Relaxed structures from a DFT study of Ge on N's site in Si3N4 (P63/m)

They can include metastable forms and reference structures, such as a clean host or a free molecule. Learned potentials proposed many of the starting structures, and made any amorphous part.

A periodic cell (GeN95Si72, charge -1), relaxed in HSE06:
168
Lattice="0 -13.173 0 11.4082 -6.5865 0 -3.8027 6.5865 11.6245" pbc="T T T"
Si 5.424 -14.684 0.731
Si 10.011 -14.391 0.739
Si 2.492 -14.258 0.747
N 5.238 -12.961 0.729
N 1.368 -11.23 0.729
Si -0.217 -10.53 0.731
Si 7.298 -10.473 0.747
N 0.001 -8.817 0.73
N 7.575 -8.767 0.73
N 4.802 -8.744 0.729
Si 1.618 -8.203 0.747
Si 9.151 -8.062 0.739
Si 6.201 -7.721 0.731
Si 3.654 -3.896 0.739
N 3.832 -2.178 0.73
N 8.624 -15.42 0.758
N 8.762 -11.345 0.773
N 1.64 -6.501 0.772
N 8.954 -6.346 0.758
N 5.239 -4.582 0.758
N 1.006 -1.916 0.772
Si 9.801 -11.664 2.139
Si 1.397 -5.44 2.138
Si 0.21 -2.657 2.138
N 10.391 -17.598 2.191
Si 7.813 -15.861 2.21
N 6.241 -15.136 2.191
N 10.024 -13.397 2.163
N 2.493 -13.338 2.214
Si 5.166 -12.023 2.191
Si 2.216 -11.636 2.191
N 3.803 -10.978 2.175
N 6.501 -10.933 2.214
Si 4.026 -9.275 2.191
N 2.414 -8.664 2.214
N 10.006 -8.57 2.163
N 6.184 -6.787 2.191
Si 8.977 -5.423 2.21
Si 6.027 -5.063 2.21
N 2.787 -4.381 2.163
N 7.606 -4.391 2.238
N 0 -4.392 2.251
Si 5.398 -14.697 3.642
Si 10.034 -14.327 3.628
N 5.226 -12.974 3.639
N 1.363 -11.214 3.639
N 8.962 -11.22 3.613
Si -0.216 -10.501 3.642
Si 7.383 -10.496 3.634
N 0 -8.787 3.638
N 7.602 -8.78 3.638
N 4.819 -8.747 3.639
Si 1.595 -8.119 3.634
Si 9.195 -8.114 3.628
Si 6.226 -7.737 3.642
N 1.433 -6.389 3.612
N 9.015 -6.387 3.65
N 5.172 -4.615 3.65
Si 3.587 -3.907 3.627
N 1.014 -2.152 3.613
N 3.807 -2.194 3.638
Si 2.43 -1.147 3.634
N 8.629 -15.345 3.65
Si 5.184 -12.021 5.083
Si 2.209 -11.653 5.083
N 3.803 -10.978 5.071
N 6.58 -10.995 5.089
Si 4.015 -9.26 5.083
N 2.428 -8.565 5.089
N -1.398 -6.788 5.072
N 6.204 -6.786 5.093
Si 1.38 -5.436 5.063
Si 8.981 -5.44 5.108
Si -1.594 -5.064 5.063
Si 6.009 -5.059 5.108
N 0 -4.391 5.093
N 2.775 -4.404 5.072
N 7.605 -4.392 5.092
Si 0.214 -2.675 5.063
Si 7.825 -2.676 5.108
N -1.377 -1.983 5.072
N 6.233 -1.981 5.093
N 2.4 -0.202 5.089
N -1.028 2.178 5.093
N 5.213 -12.975 6.53
N 1.368 -11.201 6.53
N 8.972 -11.214 6.52
Si -0.218 -10.493 6.542
Si 7.396 -10.5 6.533
N 0.003 -8.78 6.531
N 4.827 -8.758 6.53
N 7.606 -8.786 6.531
Si 1.593 -8.106 6.533
Si 9.203 -8.121 6.53
Si -1.372 -7.73 6.53
Si 6.234 -7.739 6.542
N 1.422 -6.383 6.519
Si 3.577 -3.911 6.53
N 1.014 -2.164 6.52
N 3.799 -2.195 6.531
Si 5.392 -1.53 6.542
Si 2.42 -1.156 6.533
N 8.621 -15.323 6.558
N 9.039 -6.391 6.558
N 5.157 -4.633 6.558
N 3.803 -10.978 7.932
N 7.606 -4.391 7.927
Si 5.176 -12.009 7.968
N 6.59 -11.011 7.982
Si 4.009 -9.273 7.968
N 2.438 -8.548 7.982
N -1.309 -6.751 7.951
N 6.222 -6.809 8.007
Si 1.362 -5.436 7.969
Si 5.998 -5.076 8.031
Si -1.586 -5.049 7.97
N 0 -4.392 7.993
N 2.699 -4.347 7.951
Si 0.223 -2.689 7.969
Si 7.817 -2.657 8.031
N -1.388 -2.077 7.951
N 6.203 -1.984 8.007
N 2.38 -0.203 7.982
Si -2.406 1.145 8.031
Si 2.224 1.521 7.968
N -1.017 2.205 8.006
Si 7.39 -10.53 9.442
N 0.029 -8.764 9.44
N 4.821 -8.833 9.418
N 7.607 -8.817 9.44
Si 1.621 -8.096 9.442
Si 6.209 -7.804 9.432
Si -1.311 -7.671 9.419
N 1.435 -6.373 9.434
N 4.96 -4.757 9.397
N -2.434 -4.643 9.435
Si 3.496 -3.888 9.419
N 0.999 -2.158 9.435
N 3.772 -2.181 9.439
Si -2.185 -1.616 9.419
Si 5.348 -1.476 9.431
Si 2.397 -1.136 9.442
N -2.163 0.086 9.397
N 5.151 0.24 9.417
N 1.436 2.005 9.417
Si -0.148 2.691 9.431
N -2.797 4.67 9.397
Si 5.167 -12.024 10.9
N 3.803 -10.978 10.899
N 6.59 -11.034 10.898
Si 4.026 -9.273 10.9
N 2.458 -8.536 10.898
N 6.015 -6.954 10.898
N -1.31 -6.755 10.895
Si 1.365 -5.435 10.894
Si 5.692 -5.258 10.897
Si -1.586 -5.052 10.894
N 0 -4.392 10.896
Ge 7.606 -4.391 10.905
N 2.702 -4.344 10.895
Si 0.221 -2.688 10.894
Si 7.812 -2.3 10.897
N -1.392 -2.076 10.895
N 6.182 -1.733 10.897
N 2.361 -0.191 10.898
Si -2.095 0.971 10.897
Si 2.215 1.536 10.9
N -0.787 2.097 10.897

A periodic cell (GeN95Si72, charge -2, net moment 1 μB), relaxed in HSE06:
168
Lattice="0 -13.173 0 11.4082 -6.5865 0 -3.8027 6.5865 11.6245" pbc="T T T"
N 8.668 -15.393 0.73
Si 5.578 -15.224 0.725
Si 10.028 -14.336 0.729
Ge 6.337 -13.164 0.729
N 1.398 -11.216 0.727
N 8.971 -11.153 0.727
Si -0.187 -10.497 0.734
Si 7.331 -10.513 0.728
N 0.022 -8.781 0.727
N 7.612 -8.78 0.732
N 4.813 -8.75 0.724
Si 1.611 -8.113 0.713
Si 9.198 -8.137 0.74
Si 6.233 -7.752 0.727
N 1.397 -6.39 0.71
N 9.071 -6.413 0.741
N 5.159 -4.683 0.725
Si 3.56 -4.001 0.717
N 3.828 -2.32 0.72
N 1.052 -2.189 0.728
Si 2.513 -1.208 0.724
N 10.415 -17.598 2.178
Si 7.764 -15.907 2.151
N 2.441 -13.402 2.168
N 9.998 -13.372 2.178
Si 2.239 -11.672 2.178
Si 9.788 -11.645 2.175
N 3.81 -10.983 2.221
Si 4.038 -9.274 2.185
N 2.445 -8.557 2.165
N 10.046 -8.566 2.194
N 6.205 -6.808 2.184
Si 9.02 -5.455 2.177
Si 1.352 -5.447 2.164
Si 6.026 -5.08 2.189
N 2.766 -4.454 2.183
N 7.634 -4.462 2.178
N -0.015 -4.394 2.17
Si 0.222 -2.68 2.173
Si 5.248 -12.001 2.281
N 6.516 -10.758 2.274
N 6.152 -15.45 2.451
N 8.623 -15.371 3.622
Si 10.006 -14.343 3.62
N 1.38 -11.219 3.628
N 8.961 -11.194 3.639
Si -0.203 -10.502 3.629
N -0.001 -8.785 3.618
N 4.819 -8.736 3.648
Si 1.59 -8.113 3.602
Si 9.227 -8.091 3.647
Si 6.231 -7.731 3.645
N 1.387 -6.391 3.611
N 9.064 -6.376 3.641
N 5.145 -4.692 3.643
Si 3.593 -3.926 3.62
N 1.015 -2.171 3.628
Si 2.428 -1.16 3.634
Si 5.374 -14.699 3.726
Si 7.395 -10.427 3.678
N 7.639 -8.727 3.703
N 3.779 -2.21 3.676
N 5.22 -12.965 3.76
N 2.426 -8.557 5.046
Si 1.373 -5.426 5.047
Si 2.217 -11.647 5.086
N 3.804 -10.964 5.122
N 6.587 -10.96 5.13
Si 4.016 -9.25 5.093
N -1.427 -6.794 5.077
N 6.207 -6.792 5.107
Si 8.986 -5.421 5.08
Si -1.603 -5.067 5.081
Si 6.008 -5.074 5.089
N -0.008 -4.388 5.064
N 2.774 -4.407 5.07
N 7.598 -4.392 5.081
Si 0.218 -2.675 5.082
Si 7.804 -2.668 5.076
N -1.359 -1.967 5.1
N 2.388 -0.2 5.082
N -1.016 2.179 5.082
Si 5.193 -12 5.159
N 6.231 -1.962 5.176
N 8.631 -15.363 6.54
N 1.369 -11.201 6.533
N 8.982 -11.199 6.544
Si -0.214 -10.491 6.533
N -0.004 -8.775 6.508
N 4.822 -8.756 6.549
Si 1.587 -8.095 6.481
Si 9.2 -8.101 6.541
Si -1.389 -7.743 6.529
N 1.401 -6.371 6.48
N 9.013 -6.378 6.529
N 5.171 -4.621 6.539
Si 3.594 -3.897 6.513
N 1.027 -2.171 6.529
N 3.812 -2.183 6.537
Si 2.431 -1.149 6.532
N 5.215 -12.949 6.608
Si 7.4 -10.485 6.571
N 7.613 -8.773 6.571
Si 6.224 -7.742 6.555
Si 5.402 -1.501 6.594
N 2.419 -8.552 7.898
Si 1.391 -5.417 7.926
Si 5.183 -11.995 8.041
N 3.794 -10.968 8.018
N 6.593 -10.984 8.019
Si 3.998 -9.246 8.009
N -1.421 -6.792 7.984
N 6.189 -6.794 8.008
Si -1.583 -5.066 7.992
Si 6.001 -5.07 7.998
N 0.003 -4.38 7.958
N 2.781 -4.374 7.954
N 7.597 -4.396 7.99
Si 0.217 -2.666 7.982
Si 7.823 -2.681 7.993
N -1.371 -1.966 7.989
N 6.251 -1.968 8.023
N 2.401 -0.199 7.976
Si -2.43 1.152 7.981
Si 2.205 1.52 7.988
N -1.029 2.17 7.977
Si 1.566 -8.115 9.35
N 1.414 -6.381 9.324
N -0.028 -8.8 9.383
Si -1.379 -7.75 9.436
N 5.158 -4.609 9.441
Si 3.593 -3.839 9.404
N 1.017 -2.149 9.424
N 3.837 -2.137 9.391
Si -2.209 -1.526 9.443
Si 2.429 -1.141 9.435
N -2.411 0.195 9.426
N 1.339 1.895 9.432
Si -0.215 2.657 9.435
N -2.785 4.407 9.449
Si 7.407 -10.5 9.468
N 4.817 -8.776 9.463
N 7.609 -8.784 9.462
Si 6.206 -7.756 9.462
N -2.419 -4.633 9.451
Si 5.425 -1.502 9.464
N 5.26 0.214 9.471
N 2.346 -8.864 10.624
Si 1.446 -5.416 10.802
N 2.713 -4.172 10.807
Si 5.217 -12.038 10.93
N 3.83 -11.046 10.913
N 6.613 -11.009 10.917
Si 3.958 -9.317 10.934
N -1.363 -6.818 10.903
N 6.198 -6.785 10.904
Si -1.563 -5.087 10.901
Si 5.985 -5.059 10.904
N 0.008 -4.397 10.859
N 7.59 -4.396 10.892
Si 0.235 -2.688 10.886
Si 7.829 -2.682 10.906
N -1.358 -1.969 10.885
N 6.246 -1.98 10.912
N 2.401 -0.22 10.896
Si -2.451 1.137 10.879
Si 2.222 1.509 10.886
N -1.038 2.131 10.873
